Relaxed structures from a DFT study of interstitial Ga in GaP (F-43m)

They can include metastable forms and reference structures, such as a clean host or a free molecule. Learned potentials proposed many of the starting structures, and made any amorphous part.

A periodic cell (Ga129P128, charge +3), relaxed in r2SCAN:
257
Lattice="-10.9039 10.9039 10.9039 10.9039 -10.9039 10.9039 10.9039 10.9039 -10.9039" pbc="T T T"
P 9.531 9.531 -6.805
Ga 8.072 8.072 -5.346
P 9.556 6.8 -4.074
P 6.8 9.556 -4.074
Ga 8.167 5.436 -2.71
Ga 13.626 5.449 -2.723
Ga 5.436 8.167 -2.71
Ga 10.898 8.169 -2.69
Ga 8.169 10.898 -2.69
Ga 5.449 13.626 -2.723
P 12.265 1.361 -1.362
P 4.097 4.097 -1.37
P 9.545 4.087 -1.36
P 14.99 4.088 -1.362
P 6.816 6.816 -1.36
P 12.27 6.808 -1.353
P 4.087 9.545 -1.36
P 1.361 12.265 -1.362
P 6.808 12.27 -1.353
P 4.088 14.99 -1.362
P 9.54 9.54 -1.349
Ga 10.904 0 0
Ga 2.741 2.741 -0.015
Ga 8.184 2.724 0.002
Ga 13.618 2.73 -0.004
Ga 10.901 5.449 0.007
Ga 5.455 5.454 0.004
Ga 2.724 8.184 0.002
Ga 8.174 8.174 0.012
Ga 0 10.904 0
Ga 5.449 10.901 0.007
Ga 2.73 13.618 -0.004
P 4.125 1.39 1.336
P 1.39 4.125 1.336
P 6.829 -1.364 1.363
P 12.263 -1.364 1.362
P 9.545 1.364 1.362
P 14.979 1.364 1.363
P 6.824 4.096 1.36
P 12.265 4.089 1.365
P -1.363 6.829 1.363
P 4.096 6.824 1.36
P 9.543 6.815 1.365
P 1.364 9.545 1.362
P 6.815 9.543 1.365
P -1.364 12.263 1.362
P 4.089 12.265 1.365
P 1.364 14.979 1.363
Ga 10.904 -2.726 2.726
Ga 0 0 2.726
Ga 2.891 0 2.726
Ga 8.193 0 2.726
Ga 13.615 0 2.726
Ga 18.917 0 2.726
Ga 5.487 2.735 2.732
Ga 10.904 2.726 2.726
Ga 16.32 2.735 2.72
Ga 0 2.891 2.726
Ga 2.735 5.487 2.732
Ga 8.185 5.455 2.729
Ga 13.623 5.455 2.723
Ga 0 8.193 2.726
Ga 5.455 8.185 2.729
Ga 10.904 8.178 2.726
Ga -2.726 10.904 2.726
Ga 2.726 10.904 2.726
Ga 8.178 10.904 2.726
Ga 0 13.614 2.726
Ga 5.455 13.623 2.723
Ga 2.735 16.32 2.72
Ga 0 18.916 2.726
P 12.265 -4.089 4.088
P 4.125 -1.39 4.117
P 9.545 -1.364 4.09
P 14.979 -1.364 4.09
P 1.373 1.373 4.099
P 6.829 1.364 4.09
P 12.263 1.364 4.09
P 17.683 1.39 4.117
P -1.39 4.125 4.117
P 4.104 4.104 4.074
P 9.543 4.089 4.088
P 14.984 4.096 4.093
P 1.364 6.829 4.09
P 6.817 6.817 4.085
P 12.265 6.815 4.087
P -1.364 9.545 4.09
P 4.089 9.543 4.088
P 9.54 9.54 4.085
P -4.088 12.265 4.088
P 1.364 12.263 4.09
P 6.815 12.265 4.087
P -1.363 14.979 4.09
P 4.096 14.983 4.093
P 1.391 17.682 4.117
Ga 10.907 5.449 5.445
Ga 8.18 8.18 5.446
Ga 5.449 10.907 5.445
Ga 2.741 -2.741 5.467
Ga 8.184 -2.724 5.45
Ga 13.618 -2.73 5.456
Ga 5.487 0.006 5.462
Ga 10.904 0 5.452
Ga 16.32 -0.006 5.462
Ga -2.741 2.741 5.467
Ga 8.19 2.73 5.456
Ga 13.624 2.724 5.45
Ga 0.006 5.487 5.462
Ga 5.468 5.468 5.463
Ga -2.724 8.184 5.45
Ga 2.73 8.19 5.456
Ga 0 10.904 5.452
Ga -2.73 13.618 5.456
Ga 2.724 13.624 5.45
Ga -0.006 16.32 5.462
Ga 0 0 5.617
Ga 2.832 2.832 5.558
P 4.097 -4.096 6.823
P 9.545 -4.086 6.813
P 14.99 -4.088 6.814
P 6.824 -1.366 6.822
P 12.265 -1.361 6.815
P 4.104 1.348 6.83
P 9.543 1.361 6.815
P 14.984 1.366 6.822
P -4.096 4.097 6.823
P 1.348 4.104 6.83
P 6.818 4.088 6.814
P 12.263 4.087 6.813
P -1.366 6.824 6.822
P 4.088 6.818 6.814
P 9.538 6.808 6.806
P -4.086 9.545 6.813
P 1.361 9.543 6.815
P 6.808 9.537 6.806
P -1.361 12.265 6.815
P 4.087 12.263 6.813
P -4.088 14.99 6.814
P 1.367 14.983 6.822
P 1.391 -1.39 6.851
P -1.39 1.391 6.851
Ga 10.91 8.169 8.143
Ga 8.169 10.91 8.143
Ga 8.167 -5.436 8.162
Ga 13.626 -5.449 8.176
Ga 5.455 -2.722 8.181
Ga 10.901 -2.719 8.175
Ga 2.735 0.006 8.214
Ga 8.185 0.003 8.181
Ga 13.623 -0.003 8.181
Ga 0.006 2.735 8.214
Ga 5.468 2.737 8.194
Ga 10.907 2.719 8.175
Ga 8.182 5.449 8.176
Ga 13.641 5.436 8.162
Ga -2.722 5.454 8.181
Ga 2.737 5.468 8.194
Ga -5.436 8.167 8.162
Ga 0.003 8.185 8.181
Ga 5.45 8.182 8.176
Ga -2.719 10.901 8.175
Ga 2.719 10.907 8.175
Ga -5.449 13.626 8.176
Ga -0.003 13.623 8.181
Ga 5.436 13.641 8.162
P 9.556 -6.8 9.526
P 6.816 -4.086 9.542
P 12.27 -4.08 9.534
P 9.543 -1.361 9.541
P 6.817 1.359 9.544
P 4.088 4.088 9.544
P 9.538 4.08 9.534
P -4.086 6.816 9.542
P 1.359 6.817 9.544
P 6.807 6.807 9.534
P 12.252 6.8 9.526
P -1.361 9.542 9.542
P 4.08 9.537 9.534
P 9.514 9.513 9.505
P -6.8 9.556 9.526
P -4.08 12.27 9.534
P 6.8 12.251 9.526
P 4.096 -1.366 9.55
P 1.364 1.364 9.555
P -1.366 4.096 9.55
Ga 8.072 -8.072 10.798
Ga -8.072 8.072 10.798
Ga 5.436 -5.436 10.893
Ga 10.898 -5.416 10.895
Ga 2.724 -2.724 10.91
Ga 8.174 -2.714 10.9
Ga 0 0 10.919
Ga 5.455 0.003 10.911
Ga -2.724 2.724 10.91
Ga 2.73 2.73 10.916
Ga 8.18 2.72 10.906
Ga -5.436 5.436 10.893
Ga 5.45 5.449 10.908
Ga 10.91 5.417 10.895
Ga 0.003 5.455 10.911
Ga -2.714 8.174 10.9
Ga 2.72 8.18 10.906
Ga 8.163 8.163 10.889
Ga -5.416 10.898 10.895
Ga 5.417 10.91 10.895
P 9.514 6.779 12.24
P 6.779 9.513 12.24
P 9.531 -9.531 12.257
P 6.8 -6.8 12.282
P 4.087 -4.087 12.271
P 1.364 -1.364 12.271
P 6.815 -1.361 12.269
P -1.364 1.364 12.271
P 4.089 1.361 12.269
P -4.086 4.087 12.271
P 1.361 4.089 12.269
P 6.808 4.08 12.264
P -6.8 6.8 12.282
P -1.361 6.815 12.269
P 4.08 6.808 12.264
P -9.531 9.531 12.257
Ga 8.169 -5.416 13.624
Ga 5.449 -2.719 13.627
Ga 2.726 0 13.63
Ga 0 2.726 13.63
Ga 5.449 2.719 13.633
Ga -2.719 5.449 13.627
Ga 2.719 5.449 13.633
Ga 8.169 5.416 13.636
Ga -5.416 8.169 13.624
Ga 5.417 8.169 13.636
P 6.808 -4.08 14.996
P 4.089 -1.361 14.991
P 1.364 1.364 14.989
P -1.361 4.089 14.991
P 4.087 4.087 14.989
P -4.079 6.808 14.997
P 6.8 6.8 14.978
Ga 2.73 -2.73 16.344
Ga 0 0 16.341
Ga 5.455 -0.003 16.349
Ga -2.73 2.73 16.344
Ga 2.724 2.724 16.35
Ga -0.003 5.455 16.349
Ga 5.449 -5.449 16.352
Ga -5.449 5.449 16.352
Ga 5.436 5.436 16.367
P 4.088 -4.088 17.716
P 1.364 -1.364 17.705
P -1.363 1.364 17.705
P 4.096 1.366 17.71
P -4.088 4.088 17.716
P 1.367 4.096 17.71
Ga 2.735 -0.006 19.047
Ga -0.006 2.735 19.047
P 1.391 1.39 20.409
Ga 0 0 21.643

A periodic cell (Ga129P128, charge +2, net moment 1 μB), relaxed in r2SCAN:
257
Lattice="-10.9039 10.9039 10.9039 10.9039 -10.9039 10.9039 10.9039 10.9039 -10.9039" pbc="T T T"
P 9.523 9.525 -6.822
Ga 13.622 8.149 -5.439
Ga 8.161 8.163 -5.444
Ga 10.823 10.825 -5.373
Ga 8.147 13.623 -5.439
P 12.267 4.087 -4.089
P 9.539 6.812 -4.089
P 14.993 6.806 -4.082
P 6.81 9.541 -4.089
P 12.273 9.525 -4.072
P 9.523 12.275 -4.072
P 6.804 14.995 -4.082
Ga 16.348 2.728 -2.729
Ga 8.178 5.448 -2.728
Ga 13.626 5.445 -2.722
Ga 5.447 8.18 -2.728
Ga 10.894 8.163 -2.711
Ga 8.161 10.896 -2.711
Ga 5.444 13.627 -2.722
P 12.267 1.365 -1.362
P 4.111 4.113 -1.4
P 9.548 4.091 -1.369
P 14.99 4.087 -1.362
P 6.818 6.82 -1.368
P 12.268 6.81 -1.358
P 4.09 9.55 -1.37
P 9.539 9.541 -1.36
P 1.363 12.268 -1.362
P 6.809 12.27 -1.358
P 4.085 14.991 -1.362
Ga 2.724 2.726 -0.148
Ga 16.35 0.003 0.003
Ga 8.205 2.719 -0.012
Ga 13.628 2.726 0.001
Ga 19.051 2.732 -0.012
Ga 10.907 5.449 0.003
Ga 5.461 5.462 -0.01
Ga 16.345 5.455 -0.003
Ga 2.718 8.207 -0.012
Ga 8.178 8.18 0.004
Ga 13.626 8.174 0.007
Ga 5.448 10.908 0.003
Ga 10.899 10.9 0.009
Ga 2.724 13.63 0.001
Ga 8.173 13.627 0.007
Ga 5.454 16.347 -0.003
Ga 0.001 16.351 0.003
Ga 2.731 19.053 -0.012
P 4.114 1.336 1.336
P 20.406 1.339 1.339
P 1.334 4.116 1.336
P 6.85 4.113 1.339
P 4.111 6.852 1.339
P 1.337 20.408 1.339
P 12.266 -1.362 1.365
P 9.549 1.362 1.362
P 14.989 1.363 1.364
P 12.267 4.089 1.364
P 17.707 4.09 1.362
P 9.548 6.822 1.361
P 14.99 6.814 1.365
P 6.82 9.55 1.361
P 1.36 9.551 1.362
P -1.364 12.268 1.365
P 4.087 12.269 1.364
P 1.362 14.99 1.364
P 6.812 14.991 1.365
P 4.088 17.709 1.362
Ga 16.348 -2.73 2.729
Ga 2.724 -0.148 2.726
Ga 8.205 -0.013 2.72
Ga 13.628 0.001 2.726
Ga 19.051 -0.013 2.733
Ga -0.15 2.726 2.726
Ga 2.724 2.726 2.726
Ga 5.599 2.726 2.726
Ga 10.912 2.726 2.726
Ga 16.344 2.726 2.726
Ga 8.205 5.464 2.733
Ga 13.628 5.451 2.726
Ga 2.724 5.6 2.726
Ga -0.014 8.206 2.72
Ga 5.463 8.207 2.733
Ga 10.909 8.182 2.729
Ga 2.724 10.914 2.726
Ga 8.18 10.91 2.729
Ga -0.001 13.63 2.726
Ga 5.449 13.63 2.726
Ga 2.724 16.346 2.726
Ga -0.014 19.053 2.733
P 12.267 -4.09 4.088
P 4.111 -1.4 4.113
P 9.548 -1.37 4.092
P 14.99 -1.362 4.087
P 1.334 1.336 4.116
P 6.85 1.339 4.113
P 12.267 1.363 4.089
P 17.707 1.362 4.09
P -1.402 4.113 4.113
P 4.114 4.116 4.116
P 9.549 4.09 4.09
P 14.989 4.089 4.089
P 6.829 6.831 4.081
P 12.266 6.814 4.087
P 1.337 6.852 4.113
P -1.371 9.55 4.092
P 9.544 9.545 4.087
P 4.088 9.551 4.09
P 1.362 12.269 4.089
P 6.812 12.268 4.087
P -1.364 14.991 4.087
P 4.087 14.99 4.089
P 1.36 17.709 4.09
Ga 8.178 -2.728 5.449
Ga 13.626 -2.722 5.446
Ga 10.907 0.003 5.45
Ga 16.349 5.449 5.45
Ga -2.73 8.18 5.449
Ga 13.63 8.174 5.446
Ga 0.001 10.908 5.45
Ga -2.724 13.627 5.446
Ga 8.172 13.632 5.446
Ga 5.448 16.351 5.45
Ga 5.461 -0.011 5.463
Ga 16.345 -0.003 5.455
Ga 8.205 2.732 5.465
Ga 13.628 2.726 5.451
Ga -0.012 5.462 5.463
Ga 5.529 5.531 5.531
Ga 10.911 5.455 5.455
Ga 2.731 8.206 5.465
Ga 8.191 8.193 5.46
Ga 5.454 10.912 5.456
Ga 2.724 13.63 5.452
Ga -0.005 16.347 5.456
Ga 2.724 2.726 5.601
P 9.539 -4.089 6.812
P 14.993 -4.082 6.806
P 6.818 -1.368 6.82
P 12.268 -1.359 6.811
P 9.548 1.36 6.822
P 14.99 1.365 6.814
P 6.829 4.081 6.831
P 12.266 4.087 6.814
P -1.37 6.82 6.82
P 4.079 6.831 6.832
P 9.542 6.815 6.815
P 14.988 6.81 6.811
P -4.091 9.541 6.812
P 1.359 9.55 6.822
P 6.813 9.544 6.815
P 12.263 9.534 6.806
P -1.36 12.27 6.811
P 4.085 12.268 6.814
P 9.532 12.264 6.806
P -4.084 14.995 6.806
P 6.809 14.99 6.811
P 4.111 1.339 6.852
P 1.337 4.113 6.852
Ga 13.622 -5.439 8.149
Ga -5.441 13.623 8.149
Ga 8.161 -5.444 8.164
Ga 5.447 -2.728 8.18
Ga 10.894 -2.711 8.164
Ga 2.718 -0.013 8.207
Ga 8.178 0.003 8.18
Ga 13.626 0.006 8.175
Ga -0.014 2.719 8.207
Ga 5.463 2.732 8.207
Ga 10.909 2.728 8.182
Ga -2.73 5.448 8.18
Ga 13.63 5.445 8.175
Ga 2.731 5.464 8.207
Ga 8.191 5.46 8.193
Ga -5.446 8.163 8.163
Ga 0.002 8.18 8.18
Ga 5.458 8.193 8.193
Ga 10.906 8.176 8.176
Ga -2.713 10.896 8.163
Ga 2.727 10.91 8.182
Ga 8.174 10.907 8.176
Ga 0.005 13.627 8.175
P 9.523 -6.823 9.525
P 6.81 -4.089 9.541
P 12.273 -4.073 9.525
P 9.539 -1.36 9.541
P 9.544 4.086 9.546
P -4.091 6.812 9.541
P 6.813 6.815 9.544
P 12.263 6.806 9.534
P -6.825 9.525 9.525
P -1.362 9.541 9.541
P 4.084 9.545 9.546
P 9.534 9.536 9.536
P -4.074 12.275 9.525
P 6.804 12.264 9.534
P 4.09 -1.37 9.55
P 1.36 1.362 9.551
P 6.82 1.361 9.55
P -1.371 4.091 9.55
P 4.088 4.09 9.551
P 1.359 6.822 9.55
Ga 10.823 -5.373 10.825
Ga -5.375 10.825 10.825
Ga 8.161 -2.711 10.896
Ga 5.448 0.002 10.909
Ga 10.899 0.009 10.901
Ga 2.724 2.726 10.914
Ga 8.18 2.728 10.911
Ga 0.001 5.449 10.909
Ga 5.454 5.455 10.913
Ga -2.713 8.163 10.896
Ga 2.727 8.182 10.911
Ga 8.174 8.176 10.908
Ga 0.007 10.901 10.901
Ga 10.892 10.893 10.894
P 9.523 -4.073 12.275
P 1.363 -1.362 12.269
P 6.809 -1.359 12.27
P -1.364 1.365 12.269
P 4.087 1.363 12.27
P 1.362 4.089 12.27
P 6.812 4.087 12.269
P -1.36 6.81 12.27
P 4.085 6.814 12.269
P 9.532 6.806 12.265
P -4.075 9.525 12.275
P 6.804 9.534 12.265
Ga 8.148 -5.44 13.624
Ga 5.444 -2.722 13.628
Ga 2.724 0.001 13.63
Ga 8.173 0.006 13.628
Ga -0.001 2.726 13.63
Ga 5.449 2.726 13.63
Ga -2.724 5.445 13.628
Ga 8.172 5.445 13.632
Ga 2.724 5.451 13.63
Ga -5.441 8.149 13.624
Ga 0.005 8.174 13.628
P 6.804 -4.082 14.996
P 4.085 -1.362 14.992
P 1.361 1.363 14.991
P 6.812 1.365 14.992
P -1.364 4.087 14.992
P 4.087 4.089 14.991
P -4.084 6.806 14.996
P 6.809 6.81 14.99
Ga 5.453 -0.003 16.348
Ga 2.724 2.726 16.346
Ga -0.005 5.455 16.348
Ga 0.001 0.003 16.352
Ga 5.448 5.449 16.351
P 4.088 1.362 17.709
P 1.36 4.09 17.709
Ga 2.731 -0.013 19.053
Ga -0.014 2.732 19.053
P 1.337 1.339 20.408

A periodic cell (Ga129P128, charge +1), relaxed in r2SCAN:
257
Lattice="-10.9039 10.9039 10.9039 10.9039 -10.9039 10.9039 10.9039 10.9039 -10.9039" pbc="T T T"
P 9.537 9.537 -6.812
Ga 13.622 8.14 -5.415
Ga 8.173 8.173 -5.448
Ga 10.888 10.889 -5.427
Ga 8.14 13.622 -5.415
P 12.267 4.085 -4.087
P 9.544 6.815 -4.09
P 14.999 6.795 -4.07
P 6.815 9.544 -4.09
P 12.269 9.535 -4.081
P 4.085 12.267 -4.087
P 9.534 12.269 -4.081
P 6.795 14.999 -4.07
Ga 13.627 5.44 -2.715
Ga 8.185 5.453 -2.727
Ga 5.452 8.185 -2.727
Ga 10.902 8.173 -2.719
Ga 8.172 10.902 -2.719
Ga 5.44 13.627 -2.715
P 12.266 1.362 -1.362
P 9.543 4.089 -1.364
P 14.992 4.083 -1.357
P 4.173 4.173 -1.448
P 6.834 6.834 -1.37
P 12.267 6.812 -1.36
P 4.089 9.543 -1.364
P 9.546 9.546 -1.363
P 1.362 12.266 -1.362
P 6.812 12.267 -1.36
P 4.082 14.992 -1.357
Ga 2.843 2.843 -0.118
Ga 10.905 0.002 0.002
Ga 8.184 2.727 -0.001
Ga 13.627 2.723 0.002
Ga 19.057 2.74 -0.015
Ga 5.489 5.489 0.007
Ga 10.904 5.451 0.002
Ga 16.348 5.456 -0.001
Ga 2.727 8.184 -0.001
Ga 8.189 8.189 0.002
Ga 13.627 8.178 0.001
Ga 0.001 10.905 0.002
Ga 5.45 10.904 0.002
Ga 2.723 13.628 0.002
Ga 8.178 13.627 0.001
Ga 5.456 16.349 -0.001
Ga 2.74 19.057 -0.015
P 12.266 -1.362 1.363
Ga 1.362 1.363 1.363
P 4.127 1.362 1.363
P 9.54 1.362 1.363
P 14.992 1.362 1.363
P 20.405 1.362 1.363
P 1.362 4.127 1.363
P 6.822 4.094 1.36
P 12.266 4.087 1.363
P 17.71 4.094 1.366
P 4.094 6.822 1.36
P 9.543 6.817 1.362
P 1.362 9.54 1.363
P 6.817 9.543 1.362
P -1.362 12.266 1.363
P 4.087 12.266 1.363
P 1.362 14.992 1.363
P 4.094 17.71 1.366
P 1.362 20.405 1.363
Ga 8.184 -0.002 2.727
Ga 13.627 0.002 2.724
Ga 19.056 -0.015 2.741
Ga 5.476 2.74 2.741
Ga 10.905 2.723 2.724
Ga 16.348 2.727 2.727
Ga 2.74 5.476 2.741
Ga 8.184 5.456 2.727
Ga 13.628 5.451 2.724
Ga -0.002 8.184 2.727
Ga 5.456 8.184 2.727
Ga 10.905 8.178 2.725
Ga 2.723 10.905 2.724
Ga 8.178 10.906 2.725
Ga 0.001 13.628 2.724
Ga 5.45 13.628 2.724
Ga 2.727 16.348 2.727
Ga -0.016 19.057 2.741
Ga 2.843 -0.118 2.843
Ga -0.118 2.843 2.844
P 12.267 -4.087 4.086
P 9.543 -1.364 4.09
P 14.992 -1.358 4.083
P 1.362 1.362 4.128
P 6.822 1.359 4.095
P 12.266 1.362 4.087
P 17.71 1.365 4.095
P 4.091 4.091 4.092
P 9.54 4.083 4.083
P 14.989 4.089 4.09
P 1.359 6.822 4.095
P 6.813 6.813 4.085
P 12.266 6.812 4.086
P -1.365 9.543 4.09
P 4.082 9.54 4.083
P 9.539 9.54 4.086
P -4.087 12.267 4.086
P 1.362 12.266 4.088
P 6.812 12.266 4.086
P -1.358 14.992 4.083
P 4.089 14.989 4.09
P 1.365 17.71 4.095
P 4.173 -1.448 4.174
P -1.449 4.173 4.174
Ga 13.627 -2.715 5.44
Ga 10.905 5.44 5.44
Ga 8.176 8.176 5.444
Ga 13.63 8.173 5.445
Ga 5.44 10.906 5.44
Ga 10.902 10.902 5.445
Ga -2.715 13.627 5.44
Ga 8.172 13.63 5.445
Ga 8.185 -2.728 5.453
Ga 5.488 0.006 5.489
Ga 10.904 0.002 5.451
Ga 16.348 -0.001 5.457
Ga 2.74 2.74 5.476
Ga 8.184 2.726 5.457
Ga 13.628 2.723 5.451
Ga 0.006 5.489 5.489
Ga 5.455 5.456 5.456
Ga 16.347 5.453 5.453
Ga -2.728 8.185 5.453
Ga 2.726 8.184 5.457
Ga 0.001 10.904 5.451
Ga 2.723 13.628 5.451
Ga -0.002 16.349 5.457
Ga 5.452 16.348 5.453
P 9.544 -4.091 6.816
P 14.999 -4.07 6.795
P 6.834 -1.37 6.834
P 12.267 -1.361 6.812
P 4.094 1.359 6.823
P 9.543 1.362 6.817
P 1.359 4.094 6.823
P 6.813 4.085 6.814
P 12.266 4.085 6.812
P -1.371 6.834 6.834
P 4.085 6.813 6.814
P 9.533 6.795 6.795
P 14.989 6.815 6.816
P -4.091 9.544 6.816
P 1.362 9.543 6.817
P 6.795 9.533 6.795
P 12.263 9.535 6.807
P -1.361 12.267 6.812
P 4.085 12.266 6.812
P 9.534 12.263 6.807
P -4.07 14.999 6.795
P 6.815 14.989 6.816
Ga 13.622 -5.415 8.14
Ga 10.91 8.14 8.14
Ga 8.14 10.91 8.14
Ga -5.415 13.622 8.14
Ga 8.173 -5.448 8.173
Ga 5.452 -2.728 8.185
Ga 10.902 -2.72 8.173
Ga 2.727 -0.002 8.185
Ga 8.188 0.002 8.189
Ga 13.627 0.001 8.178
Ga -0.002 2.727 8.185
Ga 5.456 2.726 8.184
Ga 10.905 2.724 8.178
Ga 8.176 5.444 8.177
Ga 13.63 5.445 8.173
Ga -2.728 5.453 8.185
Ga 2.726 5.456 8.184
Ga -5.448 8.173 8.173
Ga 0.002 8.189 8.189
Ga 5.444 8.176 8.177
Ga -2.72 10.902 8.173
Ga 2.724 10.906 8.179
Ga 0 13.627 8.179
Ga 5.445 13.63 8.173
P 9.537 -6.813 9.538
P 6.815 -4.091 9.544
P 12.269 -4.081 9.535
P 4.089 -1.364 9.544
P 9.546 -1.364 9.547
P 1.362 1.362 9.541
P 6.816 1.362 9.544
P -1.365 4.089 9.544
P 4.082 4.083 9.541
P 9.539 4.085 9.54
P -4.091 6.815 9.544
P 1.362 6.817 9.544
P 6.795 6.795 9.534
P 12.263 6.806 9.535
P -6.813 9.537 9.538
P -1.364 9.546 9.547
P 4.085 9.54 9.54
P 9.455 9.456 9.456
P -4.082 12.269 9.535
P 6.806 12.263 9.535
Ga 10.786 10.786 10.786
Ga 10.888 -5.428 10.889
Ga 8.172 -2.72 10.903
Ga 0.001 0.002 10.905
Ga 5.45 0.002 10.905
Ga 2.723 2.723 10.905
Ga 8.178 2.724 10.906
Ga 5.44 5.44 10.906
Ga 10.902 5.444 10.902
Ga 0.001 5.451 10.905
Ga 8.14 8.14 10.911
Ga -2.72 8.173 10.903
Ga 2.724 8.178 10.906
Ga -5.428 10.889 10.889
Ga 5.444 10.902 10.902
P 4.085 -4.087 12.267
P 9.534 -4.081 12.27
P 1.362 -1.362 12.267
P 6.812 -1.36 12.267
P -1.362 1.362 12.267
P 4.087 1.362 12.267
P -4.087 4.085 12.267
P 1.362 4.087 12.267
P 6.812 4.085 12.266
P -1.361 6.812 12.267
P 4.085 6.812 12.266
P 9.534 6.806 12.264
P -4.082 9.535 12.27
P 6.806 9.535 12.264
Ga 8.14 -5.415 13.623
Ga 5.44 -2.715 13.627
Ga 2.723 0.002 13.628
Ga 8.178 0.001 13.628
Ga 0.001 2.723 13.628
Ga 5.45 2.723 13.629
Ga -2.715 5.44 13.627
Ga 8.172 5.445 13.631
Ga 2.723 5.451 13.629
Ga -5.415 8.14 13.623
Ga 0 8.178 13.627
Ga 5.445 8.173 13.631
P 6.795 -4.07 15
P 4.082 -1.358 14.993
P 1.362 1.362 14.993
P -1.358 4.083 14.993
P 4.089 4.089 14.99
P -4.07 6.795 15
P 6.815 6.815 14.989
Ga 5.456 -0.001 16.349
Ga 2.727 2.727 16.349
Ga -0.002 5.456 16.349
Ga 5.452 5.453 16.348
P 4.094 1.365 17.711
P 1.365 4.094 17.711
Ga 2.74 -0.015 19.057
Ga -0.016 2.74 19.057
P 1.362 1.362 20.406
